Relaxed surfaces of Mg16Sb8N23Cl (P1)

Miller indices refer to the conventional cell with roughly a = 8.0 Å, b = 10.3 Å, c = 8.0 Å, alpha = 89.9°, beta = 95.7°, gamma = 90.9°. A slab's termination, or an adsorbate's site, needn't be the most stable one. Unless it was free, the lattice is the bulk crystal's, which may come from another functional.

A (101) slab (2 Cl, 32 Mg, 46 N and 16 Sb atoms), relaxed in r2SCAN with the first 48 atoms held:
96
Lattice="10.34 0 0 0.1078 11.8916 0 0 0 23.6683" pbc="T T F"
N 5.068 0.852 10.319
N 10.25 3.811 10.281
N 3.544 3.912 10.272
Mg 1.74 4.964 10.267
N 5.111 6.784 10.338
N 1.581 7.051 10.259
N 8.557 0.973 10.413
N 6.775 3.944 10.433
N 6.765 9.875 10.418
N 1.541 0.995 10.51
N 8.619 6.883 10.453
N 3.462 9.931 10.459
N 10.183 9.738 10.556
Mg 6.83 1.95 11.032
Sb 10.177 1.894 11.015
Mg 3.342 1.98 11.019
Sb 5.122 4.83 10.982
Sb 10.267 7.788 11.004
Mg 3.337 7.88 11.017
Mg 6.885 7.883 11.04
Sb 5.151 10.813 10.978
Mg 8.491 10.872 11.045
Mg 8.521 4.895 11.08
Mg 1.672 10.853 11.098
Cl 2.247 5.296 12.571
N 10.108 1.968 13.032
N 5.186 4.973 13.043
N 5.162 10.948 13.012
N 3.421 1.883 13.109
N 6.692 1.861 13.136
N 6.778 7.814 13.132
N 3.523 7.904 13.112
N 10.288 7.904 13.074
N 8.561 10.792 13.135
N 8.578 4.797 13.176
N 1.589 10.785 13.299
Mg 1.57 1.024 13.603
Mg 3.473 9.852 13.624
Sb 10.19 9.864 13.637
Sb 5.055 0.966 13.702
Mg 6.868 3.852 13.74
Mg 8.499 6.791 13.737
Sb 5.126 6.929 13.679
Mg 8.426 0.884 13.758
Mg 3.554 3.787 13.825
Sb 10.249 3.946 13.832
Mg 6.86 9.797 13.754
Mg 1.742 7.187 13.884
Cl 1.661 10.83 7.315
N 5.119 4.94 7.837
N 10.208 7.887 7.825
N 3.417 1.907 7.942
N 10.228 1.943 7.867
N 8.564 4.83 7.902
N 3.439 7.804 7.943
N 8.558 10.832 7.936
N 5.134 10.902 7.877
N 6.734 1.881 7.975
Mg 3.393 3.917 8.048
N 6.779 7.83 8.036
N 1.579 4.854 8.092
Mg 1.622 6.902 8.094
Sb 10.227 3.869 8.195
Sb 5.064 0.917 8.261
Mg 8.504 0.932 8.252
Mg 6.809 3.884 8.269
Sb 5.108 6.842 8.274
Mg 8.522 6.803 8.296
Mg 6.805 9.853 8.25
Mg 1.64 1.147 8.416
Sb 9.946 9.665 8.42
Mg 3.589 9.751 8.375
N 5.019 0.858 15.737
N 5.097 6.794 15.726
N 10.244 9.744 15.679
Mg 1.719 10.87 15.707
N 1.46 1.023 15.756
N 8.647 6.916 15.847
N 3.523 9.92 15.766
N 6.729 9.899 15.848
N 8.555 0.969 15.858
N 10.176 3.799 15.925
N 3.404 3.958 15.857
N 6.655 3.954 15.854
N 1.579 6.939 15.897
Mg 3.241 1.929 16.045
Mg 6.876 7.892 16.025
Mg 8.505 10.844 16.047
Mg 6.785 1.946 16.057
Mg 8.417 4.928 16.121
Mg 3.375 7.936 16.097
Mg 1.641 4.924 16.175
Sb 10.196 1.822 16.685
Sb 5.05 4.883 16.69
Sb 10.245 7.868 16.689
Sb 5.1 10.807 16.676

A (10-1) slab (2 Cl, 32 Mg, 46 N and 16 Sb atoms), relaxed in r2SCAN with the first 48 atoms held:
96
Lattice="10.34 0 0 0.1137 10.8212 0 0 0 24.4011" pbc="T T F"
N 5.114 0.498 10.152
Mg 8.539 2.489 10.209
N 5.181 5.928 10.166
Mg 8.616 7.92 10.169
N 8.622 0.384 10.251
Sb 5.169 2.545 10.29
Mg 1.683 2.645 10.348
N 1.655 5.737 10.309
N 8.671 5.835 10.287
Sb 5.243 7.979 10.307
N 1.584 0.578 10.418
Mg 1.859 7.775 10.566
N 3.535 3.141 11.206
N 6.806 3.115 11.184
Sb 10.291 5.236 11.209
N 6.894 8.529 11.191
Sb 10.384 10.657 11.158
N 10.222 3.219 11.29
Mg 3.456 5.232 11.295
Mg 6.944 5.218 11.265
N 3.639 8.549 11.281
N 10.405 8.587 11.281
Mg 3.454 10.644 11.25
Mg 7.002 10.621 11.252
N 10.186 0.29 13.106
Mg 3.667 2.432 13.112
N 10.363 5.976 13.124
N 6.768 0.428 13.243
Mg 6.982 2.517 13.176
N 3.657 5.985 13.225
Mg 6.977 7.913 13.176
Mg 3.59 8.043 13.231
Sb 10.307 8.03 13.243
N 3.465 0.388 13.299
Sb 10.363 2.425 13.271
N 6.889 5.824 13.258
N 8.692 3.084 14.12
Sb 5.236 5.278 14.146
Mg 8.635 5.18 14.211
N 1.705 8.372 14.162
N 8.677 8.535 14.169
Mg 1.788 10.573 14.223
Mg 8.608 10.626 14.242
Sb 5.268 10.693 14.183
N 5.3 3.218 14.295
Mg 1.854 5.994 14.277
N 5.279 8.659 14.324
Cl 2.36 3.691 14.616
Sb 9.89 7.628 6.686
N 10.287 5.86 7.32
Mg 3.665 7.737 7.347
N 6.8 0.449 7.378
N 3.477 0.619 7.388
N 10.281 0.604 7.4
N 3.48 5.784 7.406
N 6.815 5.92 7.385
Mg 6.902 2.431 7.473
Sb 10.25 2.509 7.527
Mg 3.396 2.616 7.475
Mg 6.926 7.904 7.529
N 8.732 8.466 8.121
N 8.581 3.217 8.236
Mg 1.655 5.253 8.23
Sb 5.189 5.298 8.2
Mg 8.669 10.555 8.156
Sb 5.225 10.769 8.152
Mg 1.737 0.312 8.324
N 1.615 3.141 8.274
Mg 8.575 5.292 8.269
Cl 1.76 8.693 8.289
N 5.186 8.684 8.345
N 5.178 3.247 8.352
N 5.192 0.561 16.135
N 5.205 5.946 16.124
N 8.633 0.49 16.248
Mg 8.625 2.568 16.179
N 8.746 5.872 16.22
Mg 8.641 7.94 16.214
N 1.634 0.473 16.264
Sb 5.258 2.628 16.321
Sb 5.245 8.024 16.295
N 1.724 5.989 16.425
Mg 1.827 8.031 16.385
Mg 1.85 2.457 16.73
Sb 0.06 5.111 16.909
Sb 10.393 10.529 16.92
Mg 3.469 5.079 16.954
Mg 6.984 5.186 16.962
Mg 7.021 10.548 16.998
Mg 3.551 10.628 16.969
N 6.926 3.208 17.08
N 6.921 8.56 17.09
N 10.373 8.647 17.135
N 3.6 8.661 17.072
N 0.036 3.223 17.155
N 3.66 3.098 17.331
